Relaxed crystal structures

Ag3BiCl7 (Cm), relaxed in rev-vdW-DF2:
{"group": "Cm", "cell": {"a": 11.422, "b": 7.974, "c": 7.343, "beta": 119.11}, "sites": [["Ag", "2a", 0, 0, 0], ["Ag", "4b", 0.053, 0.2772, 0.5958], ["Bi", "2a", 0.4546, 0, 0.0148], ["Cl", "2a", 0.1578, 0, 0.7869], ["Cl", "2a", 0.3885, 0, 0.3462], ["Cl", "2a", 0.662, 0, 0.9328], ["Cl", "4b", 0.0914, 0.2287, 0.271], ["Cl", "4b", 0.3723, 0.2718, 0.737]]}

BiGaCl6 (Cm), relaxed in rev-vdW-DF2:
{"group": "Cm", "cell": {"a": 6.703, "b": 11.013, "c": 6.499, "beta": 94.99}, "sites": [["Ga", "2a", 0, 0, 0], ["Bi", "2a", 0.3892, 0, 0.573], ["Cl", "2a", 0.6677, 0, 0.9326], ["Cl", "4b", 0.1384, 0.1618, 0.881], ["Cl", "2a", 1.0127, 0, 0.3472], ["Cl", "4b", 0.5318, 0.1684, 0.3829]]}

BiCd2Cl7 (P21), relaxed in rev-vdW-DF2:
{"group": "P2_1", "cell": {"a": 6.528, "b": 7.577, "c": 12.466, "beta": 99.94}, "sites": [["Cd", "2a", -0.0008, 0, -0.0012], ["Cd", "2a", 0.5005, 0.2495, 0.0011], ["Cl", "2a", 0.3733, -0.0012, 0.1223], ["Cl", "2a", 0.3763, 0.5002, 0.123], ["Cl", "2a", 0.8737, 0.2492, 0.1195], ["Cl", "2a", 0.8714, 0.7505, 0.1189], ["Bi", "2a", 0.8063, 0.8027, 0.5005], ["Cl", "2a", 0.4374, 0.9094, 0.5011], ["Cl", "2a", 0.8767, 0.0175, 0.3565], ["Cl", "2a", 0.9731, 0.0183, 0.6437]]}

BiCd2Cl7 (P21), relaxed in HSE06+D3:
{"group": "P2_1", "cell": {"a": 6.501, "b": 7.565, "c": 12.417, "beta": 104.8}, "sites": [["Cd", "2a", -0.0046, 0, -0.007], ["Cd", "2a", 0.501, 0.2495, 0.002], ["Cl", "2a", 0.3879, -0.0021, 0.1201], ["Cl", "2a", 0.4, 0.501, 0.1267], ["Cl", "2a", 0.8939, 0.2443, 0.1205], ["Cl", "2a", 0.8903, 0.7553, 0.1192], ["Bi", "2a", 0.7982, 0.8069, 0.4966], ["Cl", "2a", 0.4319, 0.9112, 0.4926], ["Cl", "2a", 0.8507, 0.0194, 0.3542], ["Cl", "2a", 0.9796, 0.0159, 0.6437]]}

BiHfCl7 (Pmc21), relaxed in rev-vdW-DF2:
{"group": "Pmc2_1", "cell": {"a": 10.635, "b": 6.569, "c": 7.459}, "sites": [["Bi", "2a", 0, 0.8021, 0], ["Cl", "2a", 0, 0.4355, 0.1124], ["Cl", "4c", 0.1655, 0.9325, 0.2196], ["Hf", "2b", 0.5, 0.529, 0.8689], ["Cl", "4c", 0.2814, 0.5819, 0.8677], ["Cl", "2b", 0.5, 0.7539, 0.1495], ["Cl", "2b", 0.5, 0.2449, 0.0873]]}

Bi2Be3Cl12 (Amm2), relaxed in rev-vdW-DF2:
{"group": "Amm2", "cell": {"a": 10.688, "b": 10.86, "c": 15.881}, "sites": [["Bi", "4d", 0, 0.2475, 0], ["Bi", "4d", 0, 0.2494, 0.2501], ["Be", "2b", 0.5, 0, 0.0747], ["Be", "2b", 0.5, 0, 0.2413], ["Be", "2b", 0.5, 0, 0.4072], ["Be", "2b", 0.5, 0, 0.5754], ["Be", "2b", 0.5, 0, 0.7415], ["Be", "2b", 0.5, 0, 0.9086], ["Cl", "2a", 0, 0, 0.2675], ["Cl", "2a", 0, 0, 0.5028], ["Cl", "2a", 0, 0, 0.7351], ["Cl", "2a", 0, 0, 0.9929], ["Cl", "4c", 0.3552, 0, 0.324], ["Cl", "4c", 0.3552, 0, 0.6586], ["Cl", "4c", 0.355, 0, 0.9917], ["Cl", "4e", 0.5, 0.1425, 0.1581], ["Cl", "4e", 0.5, 0.1422, 0.4913], ["Cl", "4e", 0.5, 0.1423, 0.8249], ["Cl", "8f", 0.1753, 0.2296, 0.1249], ["Cl", "8f", 0.176, 0.237, 0.8748]]}

BiTaCl8 (C2/c), relaxed in rev-vdW-DF2:
{"group": "C2/c", "cell": {"a": 6.876, "b": 13.709, "c": 13.939, "beta": 108.08}, "sites": [["Ta", "4a", 0, 0, 0], ["Bi", "4e", 0, 0.1343, 0.25], ["Cl", "8f", -0.046, 0.1672, 0.0401], ["Cl", "8f", 0.2849, 0.9927, 0.1456], ["Cl", "8f", 0.7887, 0.951, 0.0959], ["Cl", "8f", 0.2851, 0.2503, 0.2821]]}

BiTaCl8 (Pnma), relaxed in rev-vdW-DF2:
{"group": "Pnma", "cell": {"a": 13.094, "b": 13.67, "c": 6.649}, "sites": [["Bi", "4c", 0.14, 0.25, 0.085], ["Ta", "4a", 0, 0, 0], ["Cl", "4c", 0.2038, 0.25, 0.4332], ["Cl", "4c", 0.3037, 0.25, 0.9025], ["Cl", "8d", 0.0199, 0.1157, 0.7418], ["Cl", "8d", 0.0641, 0.6224, 0.7876], ["Cl", "8d", 0.1699, 0.0391, 0.114]]}

BiSbCl8 (Pnma), relaxed in rev-vdW-DF2:
{"group": "Pnma", "cell": {"a": 12.987, "b": 13.779, "c": 6.618}, "sites": [["Bi", "4c", 0.1368, 0.25, 0.0989], ["Sb", "4a", 0, 0, 0], ["Cl", "4c", 0.1971, 0.25, 0.4533], ["Cl", "4c", 0.3071, 0.25, 0.9295], ["Cl", "8d", 0.031, 0.1181, 0.7398], ["Cl", "8d", 0.0719, 0.6237, 0.7876], ["Cl", "8d", 0.1709, 0.0403, 0.1388]]}

BiSbCl8 (Pnma), relaxed in r2SCAN:
{"group": "Pnma", "cell": {"a": 13.54, "b": 13.894, "c": 6.857}, "sites": [["Bi", "4c", 0.1345, 0.25, 0.1044], ["Sb", "4a", 0, 0, 0], ["Cl", "4c", 0.191, 0.25, 0.4431], ["Cl", "4c", 0.2963, 0.25, 0.945], ["Cl", "8d", 0.0225, 0.1175, 0.7524], ["Cl", "8d", 0.0727, 0.6186, 0.7965], ["Cl", "8d", 0.1616, 0.0441, 0.1315]]}

BiSbCl8 (P21/c), relaxed in rev-vdW-DF2:
{"group": "P2_1/c", "cell": {"a": 13.564, "b": 6.686, "c": 13.083, "beta": 88.96}, "sites": [["Bi", "4e", 0.2477, 0.1192, 0.1399], ["Sb", "2a", 0, 0, 0], ["Sb", "2b", 0.5, 0, 0], ["Cl", "4e", 0.2219, 0.4644, 0.2038], ["Cl", "4e", 0.2693, 0.9487, 0.3058], ["Cl", "4e", 0.1439, 0.7936, -0.0121], ["Cl", "4e", 0.0989, 0.2825, 0.9514], ["Cl", "4e", 0.0394, 0.065, 0.1809], ["Cl", "4e", 0.3931, 0.7413, 0.0659], ["Cl", "4e", 0.3638, 0.1445, 0.9135], ["Cl", "4e", 0.4562, 0.2067, 0.1514]]}

BiPaCl8 (Pnma), relaxed in rev-vdW-DF2:
{"group": "Pnma", "cell": {"a": 13.46, "b": 14.177, "c": 6.79}, "sites": [["Bi", "4c", 0.147, 0.25, 0.0911], ["Pa", "4a", 0, 0, 0], ["Cl", "4c", 0.2121, 0.25, 0.429], ["Cl", "4c", 0.3021, 0.25, 0.9], ["Cl", "8d", 0.0242, 0.1236, 0.7343], ["Cl", "8d", 0.0618, 0.628, 0.7717], ["Cl", "8d", 0.1789, 0.0464, 0.1184]]}

BiSbCl8 (P2), relaxed in rev-vdW-DF2:
{"group": "P2", "cell": {"a": 6.223, "b": 7.617, "c": 6.572, "beta": 107.57}, "sites": [["Sb", "1a", 0, 0, 0], ["Bi", "1b", 0, 0.664, 0.5], ["Cl", "2e", 0.2399, 0.9811, 0.7715], ["Cl", "2e", 0.2391, 0.7512, 0.2055], ["Cl", "2e", 0.2399, 0.2037, 0.2264], ["Cl", "2e", 0.288, 0.4549, 0.7104]]}

BiSbCl8 (P-1), relaxed in rev-vdW-DF2:
{"group": "P-1", "cell": {"a": 11.094, "b": 10.551, "c": 8.307, "alpha": 48.55, "beta": 96.96, "gamma": 73.73}, "sites": [["Bi", "2i", 0.1705, 1.0009, 0.1405], ["Sb", "1d", 0.5, 0, 0], ["Sb", "1c", 0, 0.5, 0], ["Cl", "2i", 0.0944, 0.9081, 0.9233], ["Cl", "2i", 0.2535, 0.6869, 0.5511], ["Cl", "2i", 0.4345, 0.7477, 0.197], ["Cl", "2i", 0.4235, 0.0627, 0.2146], ["Cl", "2i", 0.2707, 0.2258, 0.6877], ["Cl", "2i", 0.1143, 0.144, 0.3459], ["Cl", "2i", 0.036, 0.463, 0.7479], ["Cl", "2i", 0.7802, 0.5182, 0.9196]]}
